Relaxed structures from a DFT study of one added water molecule (whole or as two hydroxyls) in amorphous InGaZnO4 (cooled at 270 K/ps)

They can include metastable forms and reference structures, such as a clean host or a free molecule. Learned potentials proposed many of the starting structures, and made any amorphous part.

A periodic cell (24 Ga, 24 In, 96 O and 24 Zn atoms), relaxed in HSE06:
168
Lattice="12.8664 0 0 0 12.8664 0 0 0 12.8664" pbc="T T T"
In 6.938 0.349 0.013
Zn 8.99 11.087 0.022
O 0.772 11.329 0.02
Zn 2.363 5.568 0.052
O 0.591 6.328 0.111
O 4 6.458 0.107
O 6.682 6.873 0.454
O 9.716 6.783 0.736
O 11.678 4.341 0.893
Ga 3.158 9.1 0.857
O 3.881 10.843 0.908
Zn 10.882 0.569 1.046
Zn 9.118 3.008 1.072
O 5.173 1.203 1.248
Zn 7.983 8.172 1.155
In 3.621 2.677 1.331
Ga 0.252 3.225 1.342
O 7.666 11.694 1.299
O 5.354 4.004 1.384
O 2.028 4.096 1.388
O 12.62 1.394 1.496
O 7.892 1.617 1.547
In 0.174 10.076 1.512
O 2.42 0.917 1.655
Ga 10.609 5.56 1.805
Zn 5.153 6.222 1.791
O 1.692 8.712 1.923
Zn 4.033 12.623 1.855
O 4.371 8.332 2.067
Zn 6.332 2.434 2.287
O 11.159 9.809 2.301
O 9.244 4.466 2.468
Zn 8.291 12.816 2.672
O 10.329 0.084 2.876
O 8.213 8.524 3.026
In 4.777 10.109 3.005
O 11.25 6.666 3.109
O 0.447 11.605 3.095
In 0.913 0.852 3.204
Ga 2.239 4.549 3.236
O 3.778 5.785 3.154
O 0.594 3.287 3.352
Zn 11.371 11.415 3.42
O 5.169 12.039 3.419
O 6.651 6.229 3.473
In 10.206 8.49 3.482
O 1.282 6.076 3.618
In 2.711 7.673 3.563
O 3.546 3.206 3.679
Ga 7.926 4.873 3.68
O 6.725 3.449 3.861
Zn 5.018 4.657 4.18
Ga 6.949 7.917 4.244
O 3.053 9.927 4.273
Ga 12.563 6.513 4.393
O 8.179 0.554 4.496
O 5.705 9.196 4.615
Zn 1.694 11.199 4.596
O 2.278 0.426 4.802
In 10.228 1.01 4.804
O 12.361 1.148 4.822
Ga 12.555 3.201 5.029
O 0.234 8.205 5.041
O 10.669 10.428 4.956
O 10.635 3.038 5.066
Zn 3.54 1.916 5.167
Zn 7.217 2.103 5.154
In 5.907 12.082 5.337
O 8.465 5.088 5.45
O 10.52 7.803 5.454
O 12.339 5.101 5.581
O 3.199 7.499 5.58
O 5.55 1.213 5.714
Ga 11.766 9.223 5.854
O 5.6 4.965 6.019
O 7.541 7.673 5.984
O 7.447 11.055 6.137
O 0.46 11.418 6.122
O 1.114 2.753 6.221
In 4.025 9.318 6.15
Zn 9.337 11.125 6.155
Ga 9.551 3.872 6.309
In 0.864 0.621 6.434
Zn 1.586 7.801 6.527
Ga 7.065 5.957 6.648
O 9.918 0.075 6.792
O 8.319 2.544 6.75
O 4.513 11.314 6.802
Ga 9.441 7.548 6.918
O 3.719 2.68 6.966
Ga 4.585 4.373 7.435
Ga 12.196 5.446 7.405
O 9.253 9.357 7.471
In 7.145 9.586 7.497
O 2.278 9.43 7.575
O 12.171 9.54 7.571
O 10.682 4.17 7.724
O 5.362 8.705 7.699
In 5.543 1.554 7.774
Ga 1.935 3.272 7.825
O 8.476 6.257 7.839
O 0.617 6.79 7.805
Ga 0.866 10.656 7.797
Ga 8.766 1.186 7.925
O 2.921 4.864 7.974
O 10.931 6.822 8.022
O 1.88 12.362 8.14
O 12.549 1.381 8.154
Zn 11.245 0.034 8.266
O 5.913 5.961 8.345
Ga 3.677 11.779 8.413
O 7.224 0.426 8.474
O 0.276 4.196 8.494
O 5.671 3.412 8.645
Ga 11.652 2.935 8.862
O 4.451 0.449 9.039
Ga 5.152 7.508 9.034
In 12.149 8.152 9.141
O 10.026 1.644 9.23
Zn 9.61 10.219 9.247
In 1.865 6.002 9.304
O 2.096 2.336 9.481
Ga 6.691 4.679 9.498
In 9.761 5.737 9.502
O 3.436 7.331 9.501
O 7.622 10.198 9.505
O 10.712 11.736 9.606
Zn 1.265 0.525 9.738
O 8.397 4.179 9.745
O 0.678 10.315 9.676
In 2.46 9.139 9.874
O 3.773 10.687 9.895
Zn 7.01 12.048 10.082
O 0.908 7.652 10.324
O 10.85 9.244 10.36
O 11.176 3.746 10.481
O 5.819 8.056 10.679
O 11.342 6.446 10.806
O 8.683 7.034 10.855
Zn 7.633 8.747 10.865
O 12.629 0.245 10.976
In 4.51 1.144 10.991
O 1.687 4.899 11.047
In 10.309 0.377 11.064
Ga 2.114 3.117 11.136
Zn 9.364 3.162 11.133
O 5.855 5.194 11.061
In 12.258 10.92 11.258
O 2.67 0.197 11.424
O 8.37 12.46 11.432
O 6.411 1.916 11.451
O 5.575 12.222 11.535
In 12.411 4.894 11.737
Zn 3.804 11.363 11.772
Ga 5.414 6.796 11.922
O 3.741 2.888 11.999
In 10.417 8 11.987
O 2.46 8.855 12.071
Ga 0.829 7.917 12.172
O 0.759 2.725 12.343
In 6.112 3.656 12.394
Zn 8.256 5.953 12.429
O 8.654 9.213 12.527
O 10.082 1.874 12.558
O 8.216 4.069 12.556
O 12.271 8.993 12.588
In 1.026 0.511 12.743
O 10.786 11.853 12.685

A periodic cell (24 Ga, 2 H, 24 In, 97 O and 24 Zn atoms), relaxed in r2SCAN:
171
Lattice="12.8664 0 0 0 12.8664 0 0 0 12.8664" pbc="T T T"
In 7.009 0.283 0.021
O 3.946 6.836 0.014
Zn 9.076 11.055 0.006
Zn 2.425 5.664 0.061
O 0.633 6.381 0.058
O 6.713 6.819 0.417
Ga 3.564 8.869 0.635
O 9.739 6.777 0.716
O 11.706 4.373 0.844
Zn 10.833 0.604 1.044
Zn 9.107 3.002 1.049
Zn 7.934 8.224 1.1
O 3.62 10.864 1.137
O 5.19 1.21 1.209
In 3.647 2.715 1.321
Ga 0.275 3.288 1.323
O 5.378 4.047 1.303
O 2.06 4.166 1.345
O 7.756 11.627 1.312
O 12.582 1.457 1.475
O 7.924 1.578 1.549
In 0.452 10.043 1.485
O 2.396 0.994 1.586
O 1.921 8.557 1.693
Ga 10.634 5.557 1.779
Zn 5.286 6.295 1.825
Zn 4.003 12.655 1.797
O 4.594 8.304 2.146
Zn 6.356 2.437 2.236
O 11.384 9.747 2.261
O 9.253 4.462 2.42
Zn 8.289 12.765 2.697
O 10.346 0.048 2.852
O 8.234 8.57 2.965
In 4.708 10.203 2.962
O 0.528 11.625 3.009
O 3.827 5.769 3.065
O 11.285 6.66 3.072
In 0.945 0.891 3.164
Ga 2.266 4.565 3.217
O 0.618 3.32 3.314
Zn 11.445 11.394 3.305
O 6.688 6.28 3.448
In 10.248 8.51 3.397
O 5.179 12.138 3.405
In 2.785 7.682 3.484
Ga 7.944 4.897 3.637
O 1.328 6.091 3.617
O 3.566 3.198 3.655
O 6.741 3.462 3.802
Zn 5.031 4.642 4.133
Ga 6.945 8.01 4.197
O 3.017 9.915 4.243
Ga 12.591 6.537 4.364
O 8.182 0.561 4.484
O 5.749 9.345 4.611
Zn 1.72 11.235 4.567
O 2.311 0.434 4.766
In 10.252 0.992 4.776
O 12.389 1.165 4.774
O 10.691 10.443 4.866
O 10.645 3.044 5.025
Ga 12.559 3.225 4.994
O 0.283 8.232 4.989
Zn 3.623 1.875 5.136
Zn 7.223 2.129 5.127
In 5.958 12.082 5.304
O 8.489 5.094 5.408
O 10.559 7.812 5.394
O 12.351 5.119 5.548
O 3.275 7.495 5.526
O 5.579 1.23 5.716
Ga 11.802 9.251 5.785
O 7.534 7.699 5.94
O 5.632 4.937 5.954
In 4.04 9.36 6.103
Zn 9.392 11.112 6.116
O 0.453 11.429 6.058
O 1.108 2.785 6.19
O 7.505 11.108 6.168
Ga 9.567 3.87 6.28
In 0.889 0.643 6.398
Zn 1.643 7.773 6.444
Ga 7.098 5.958 6.585
O 8.334 2.542 6.726
O 9.953 0.074 6.767
O 4.507 11.357 6.79
O 3.715 2.647 6.945
Ga 9.496 7.55 6.872
Ga 4.61 4.341 7.37
Ga 12.23 5.474 7.371
O 9.293 9.358 7.419
In 7.172 9.563 7.441
O 2.271 9.439 7.511
O 12.154 9.564 7.521
O 10.703 4.183 7.694
O 5.347 8.749 7.685
Ga 0.848 10.674 7.746
In 5.552 1.513 7.805
Ga 1.959 3.284 7.782
O 8.511 6.271 7.792
O 0.663 6.822 7.756
Ga 8.777 1.172 7.9
O 2.948 4.882 7.887
O 10.972 6.838 7.984
O 12.565 1.404 8.134
O 1.854 12.386 8.101
Zn 11.278 0.035 8.232
O 5.953 5.935 8.267
Ga 3.66 11.785 8.415
O 7.255 0.395 8.491
O 0.302 4.24 8.493
O 5.688 3.403 8.601
Ga 11.663 2.952 8.839
Ga 5.189 7.467 8.941
O 4.459 0.422 9.085
In 12.195 8.174 9.117
O 10.04 1.659 9.204
Zn 9.636 10.219 9.185
In 1.894 5.982 9.267
O 2.082 2.363 9.442
Ga 6.698 4.67 9.46
In 9.811 5.713 9.462
O 3.496 7.296 9.482
O 7.654 10.164 9.475
O 0.658 10.296 9.627
O 10.736 11.729 9.56
Zn 1.219 0.58 9.675
O 8.401 4.168 9.709
In 2.499 9.114 9.732
O 3.644 10.773 9.947
Zn 7.045 12.002 10.094
O 0.978 7.65 10.296
O 10.844 9.237 10.335
O 11.172 3.78 10.45
O 5.949 7.952 10.563
O 11.422 6.467 10.745
Zn 7.768 8.696 10.789
O 12.588 0.284 10.931
O 8.741 6.973 10.854
In 10.327 0.392 11.028
O 5.769 5.135 11.012
In 4.51 0.855 11.12
Ga 2.205 3.121 11.105
Zn 9.368 3.16 11.101
O 1.84 4.924 11.056
In 12.23 10.908 11.211
O 2.536 0.22 11.39
O 6.422 1.771 11.403
O 8.438 12.401 11.417
H 5.335 9.188 11.512
O 5.669 12.022 11.631
In 12.491 4.904 11.688
Ga 5.473 6.75 11.87
Zn 2.769 11.176 11.934
O 3.797 2.782 11.982
In 10.495 7.978 11.986
O 2.453 9.105 11.979
Ga 0.922 7.987 12.147
H 5.344 10.604 12.21
O 0.762 2.815 12.287
In 6.077 3.538 12.299
Zn 8.309 5.904 12.435
O 5.222 9.596 12.4
O 10.087 1.89 12.537
O 8.183 4.021 12.511
O 12.342 9.053 12.542
O 8.714 9.194 12.49
In 0.905 0.631 12.71
O 10.851 11.87 12.685
O 0.894 11.374 12.786

A periodic cell (24 Ga, 2 H, 24 In, 97 O and 24 Zn atoms), relaxed in HSE06:
171
Lattice="12.8664 0 0 0 12.8664 0 0 0 12.8664" pbc="T T T"
In 6.997 0.281 0.026
Zn 2.424 5.659 0.049
O 0.641 6.388 0.032
O 3.951 6.826 0.012
O 6.718 6.82 0.412
Ga 3.543 8.882 0.647
O 9.756 6.77 0.697
O 11.731 4.383 0.844
Zn 10.859 0.592 1.036
Zn 9.096 3 1.034
Zn 7.955 8.212 1.097
O 5.179 1.198 1.221
O 3.626 10.851 1.16
In 3.646 2.7 1.296
Ga 0.289 3.282 1.319
O 5.373 4.02 1.286
O 2.075 4.157 1.341
O 7.766 11.649 1.31
O 12.604 1.453 1.47
O 7.908 1.586 1.536
In 0.45 10.043 1.486
O 2.397 0.995 1.597
O 1.915 8.573 1.718
Ga 10.637 5.552 1.772
Zn 5.283 6.316 1.826
Zn 4 12.646 1.82
O 4.574 8.304 2.145
Zn 6.345 2.441 2.236
O 11.409 9.73 2.289
O 9.254 4.465 2.413
Zn 8.323 12.792 2.685
O 10.378 0.053 2.854
O 8.252 8.552 2.967
In 4.685 10.186 2.985
O 0.536 11.626 3.01
O 3.834 5.772 3.067
O 11.28 6.646 3.075
In 0.947 0.886 3.163
Ga 2.281 4.562 3.204
O 0.629 3.32 3.31
Zn 11.456 11.384 3.323
O 6.702 6.274 3.445
In 10.258 8.495 3.392
O 5.163 12.108 3.434
In 2.789 7.671 3.485
Ga 7.949 4.887 3.64
O 1.338 6.087 3.604
O 3.572 3.207 3.659
O 6.747 3.456 3.81
Zn 5.039 4.641 4.135
Ga 6.958 8 4.196
Ga 12.603 6.522 4.347
O 3.015 9.915 4.273
O 8.233 0.586 4.475
O 5.734 9.305 4.601
Zn 1.717 11.243 4.578
O 2.302 0.446 4.771
In 10.274 1.01 4.771
O 12.401 1.173 4.771
O 10.685 10.447 4.88
O 10.666 3.048 5.034
Ga 12.58 3.227 4.991
O 0.247 8.215 4.998
Zn 3.606 1.896 5.145
Zn 7.23 2.109 5.135
In 5.893 12.07 5.337
O 8.491 5.085 5.41
O 10.524 7.819 5.387
O 12.368 5.119 5.544
O 3.247 7.498 5.524
O 5.587 1.216 5.745
Ga 11.766 9.232 5.794
O 7.538 7.691 5.938
O 5.624 4.958 5.963
In 4.041 9.333 6.111
Zn 9.357 11.144 6.084
O 0.454 11.452 6.077
O 1.117 2.776 6.198
O 7.468 11.108 6.155
Ga 9.577 3.87 6.279
In 0.885 0.648 6.4
Zn 1.614 7.795 6.442
Ga 7.098 5.958 6.583
O 8.346 2.55 6.728
O 9.945 0.086 6.764
O 4.486 11.33 6.805
Ga 9.471 7.558 6.864
O 3.726 2.658 6.953
Ga 4.616 4.345 7.376
Ga 12.231 5.471 7.366
O 9.278 9.364 7.413
O 2.265 9.44 7.514
In 7.172 9.585 7.452
O 12.168 9.551 7.514
O 10.71 4.185 7.693
O 5.368 8.74 7.677
Ga 0.849 10.676 7.746
In 5.552 1.521 7.821
Ga 1.962 3.288 7.788
O 8.507 6.273 7.787
O 0.661 6.812 7.762
Ga 8.777 1.186 7.9
O 2.96 4.873 7.917
O 10.966 6.839 7.972
O 12.558 1.402 8.133
O 1.854 12.39 8.104
Zn 11.255 0.046 8.238
O 5.955 5.942 8.278
Ga 3.647 11.79 8.423
O 7.256 0.413 8.491
O 0.305 4.236 8.475
O 5.716 3.412 8.586
Ga 11.677 2.959 8.835
Ga 5.185 7.471 8.942
O 4.464 0.42 9.088
In 12.189 8.165 9.101
O 10.037 1.655 9.211
Zn 9.646 10.217 9.18
In 1.897 5.991 9.264
O 2.074 2.364 9.443
In 9.804 5.737 9.45
Ga 6.709 4.68 9.458
O 3.483 7.317 9.459
O 7.659 10.169 9.474
O 0.655 10.31 9.626
O 10.737 11.733 9.574
Zn 1.21 0.584 9.675
O 8.415 4.194 9.712
In 2.482 9.118 9.727
O 3.623 10.768 9.944
Zn 7.055 12.016 10.099
O 0.966 7.659 10.281
O 10.854 9.224 10.32
O 11.205 3.764 10.454
O 5.935 7.949 10.568
O 11.408 6.454 10.743
O 8.742 6.983 10.844
Zn 7.755 8.699 10.794
O 12.593 0.277 10.945
In 10.329 0.388 11.036
O 1.82 4.92 11.037
O 5.79 5.132 11.018
In 4.508 0.849 11.121
Ga 2.201 3.121 11.101
Zn 9.395 3.167 11.089
In 12.231 10.911 11.21
O 2.545 0.217 11.404
O 6.401 1.768 11.423
O 8.437 12.422 11.426
H 5.315 9.185 11.512
O 5.669 12.03 11.631
In 12.489 4.91 11.686
Ga 5.476 6.745 11.875
Zn 2.756 11.168 11.925
O 3.79 2.777 11.97
In 10.492 7.977 11.967
O 2.441 9.095 11.984
Ga 0.904 7.994 12.127
H 5.335 10.601 12.201
O 0.78 2.805 12.295
In 6.089 3.538 12.295
Zn 8.314 5.905 12.426
O 5.2 9.604 12.39
O 10.097 1.882 12.537
O 8.188 4.02 12.494
O 12.331 9.056 12.536
O 8.725 9.191 12.487
In 0.918 0.626 12.71
O 10.852 11.862 12.672
O 0.888 11.371 12.793
Zn 9.065 11.061 12.864

A periodic cell (24 Ga, 24 In, 96 O and 24 Zn atoms), relaxed in r2SCAN:
168
Lattice="12.8664 0 0 0 12.8664 0 0 0 12.8664" pbc="T T T"
In 6.941 0.341 0.004
Zn 8.996 11.073 0.032
O 0.792 11.317 0.006
Zn 2.356 5.569 0.069
O 0.577 6.317 0.136
O 3.985 6.47 0.126
O 6.672 6.866 0.46
O 9.694 6.78 0.748
O 11.648 4.322 0.895
Ga 3.18 9.076 0.85
O 3.882 10.84 0.899
Zn 10.849 0.574 1.054
Zn 9.122 3.005 1.085
O 5.178 1.201 1.235
Zn 7.967 8.172 1.159
Ga 0.233 3.222 1.347
O 7.651 11.664 1.3
In 3.618 2.681 1.354
O 5.354 4.014 1.405
O 2.009 4.095 1.393
O 12.595 1.386 1.496
In 0.176 10.068 1.509
O 2.415 0.907 1.647
O 7.902 1.599 1.558
Ga 10.602 5.56 1.81
Zn 5.158 6.223 1.805
Zn 4.029 12.62 1.84
O 1.697 8.684 1.902
O 4.4 8.323 2.069
Zn 6.338 2.422 2.283
O 11.131 9.821 2.268
O 9.239 4.457 2.473
Zn 8.249 12.783 2.682
O 10.289 0.073 2.875
O 8.197 8.536 3.025
In 4.805 10.123 2.984
O 11.251 6.674 3.102
O 0.436 11.594 3.092
In 0.906 0.85 3.205
Ga 2.221 4.543 3.249
O 3.768 5.774 3.155
O 0.576 3.274 3.355
Zn 11.357 11.419 3.4
O 5.184 12.066 3.398
O 6.633 6.233 3.472
In 10.198 8.502 3.487
O 1.265 6.068 3.632
In 2.7 7.675 3.568
O 3.535 3.188 3.676
Ga 7.915 4.878 3.672
O 6.713 3.45 3.85
Zn 5.006 4.647 4.177
Ga 6.939 7.921 4.247
O 3.055 9.922 4.245
Ga 12.545 6.519 4.409
O 8.114 0.521 4.505
O 5.717 9.223 4.626
Zn 1.697 11.183 4.583
O 2.282 0.406 4.797
In 10.198 0.981 4.812
O 12.343 1.129 4.825
O 10.676 10.415 4.938
Ga 12.527 3.19 5.031
O 0.273 8.214 5.028
Zn 7.205 2.122 5.147
O 10.607 3.024 5.058
Zn 3.557 1.884 5.157
In 5.985 12.097 5.307
O 8.457 5.088 5.445
O 10.559 7.787 5.46
O 12.312 5.092 5.582
O 3.227 7.488 5.585
O 5.536 1.226 5.686
Ga 11.807 9.235 5.842
O 5.604 4.935 6.011
O 7.54 7.671 5.989
In 4.028 9.339 6.139
O 7.49 11.033 6.134
O 0.456 11.383 6.1
O 1.095 2.753 6.214
Zn 9.378 11.079 6.194
Ga 9.535 3.866 6.31
In 0.862 0.606 6.431
Zn 1.616 7.772 6.53
O 8.302 2.529 6.75
Ga 7.062 5.948 6.651
O 9.92 0.054 6.797
O 4.54 11.331 6.787
Ga 9.465 7.529 6.922
O 3.701 2.663 6.957
Ga 4.572 4.362 7.428
Ga 12.191 5.439 7.408
O 9.269 9.338 7.478
In 7.145 9.554 7.481
O 2.282 9.424 7.572
O 12.153 9.547 7.576
O 10.671 4.156 7.724
O 5.341 8.701 7.704
In 5.538 1.544 7.758
Ga 1.927 3.261 7.816
O 8.482 6.238 7.839
O 0.614 6.793 7.795
Ga 0.86 10.646 7.795
Ga 8.759 1.165 7.927
O 2.901 4.868 7.938
O 10.933 6.809 8.033
O 1.874 12.352 8.132
O 12.553 1.375 8.159
Zn 11.263 0.017 8.264
O 5.91 5.949 8.337
Ga 3.685 11.767 8.397
O 7.216 0.398 8.469
O 0.269 4.194 8.512
O 5.63 3.397 8.668
Ga 11.635 2.922 8.867
O 4.439 0.444 9.029
Ga 5.156 7.498 9.039
O 10.023 1.637 9.225
In 12.147 8.152 9.153
In 1.854 5.984 9.305
Zn 9.595 10.212 9.253
O 2.102 2.331 9.481
Ga 6.672 4.662 9.503
In 9.764 5.7 9.513
O 3.443 7.3 9.518
O 7.613 10.185 9.502
O 10.709 11.723 9.593
Zn 1.267 0.517 9.735
O 8.374 4.141 9.74
O 0.677 10.296 9.674
In 2.473 9.124 9.87
O 3.781 10.687 9.891
Zn 6.994 12.024 10.076
O 0.914 7.637 10.333
O 10.835 9.247 10.373
O 11.134 3.754 10.476
O 5.816 8.066 10.684
O 11.351 6.449 10.807
O 8.673 7.016 10.858
Zn 7.637 8.737 10.861
O 12.619 0.244 10.964
In 4.51 1.147 10.979
In 10.306 0.371 11.058
Ga 2.114 3.113 11.141
Zn 9.325 3.142 11.141
O 1.698 4.899 11.065
O 5.828 5.198 11.059
In 12.252 10.905 11.257
O 2.658 0.195 11.409
O 6.429 1.917 11.431
O 8.368 12.431 11.421
O 5.568 12.21 11.527
In 12.406 4.876 11.741
Zn 3.787 11.359 11.768
Ga 5.397 6.802 11.925
O 3.744 2.891 12.011
In 10.415 7.991 12.001
O 2.471 8.853 12.064
Ga 0.842 7.903 12.185
O 0.732 2.732 12.334
In 6.09 3.653 12.398
Zn 8.243 5.944 12.433
O 8.641 9.207 12.529
O 10.067 1.874 12.558
O 8.204 4.062 12.57
O 12.278 8.985 12.589
In 1.01 0.509 12.741
O 10.784 11.851 12.699
